Relaxed crystal structures

Cu2CdGeTe2Se2 (C2), relaxed in HSE06:
{"group": "C2", "cell": {"a": 12.942, "b": 6.004, "c": 5.992, "beta": 116.53}, "sites": [["Cu", "4c", 0.2499, 0, 0.2773], ["Cd", "2a", 0, 0.4922, 0], ["Ge", "2b", 0, 0.0258, 0.5], ["Te", "4c", 0.1383, 0.7768, 0.8675], ["Se", "4c", 0.13, 0.2399, 0.3964]]}
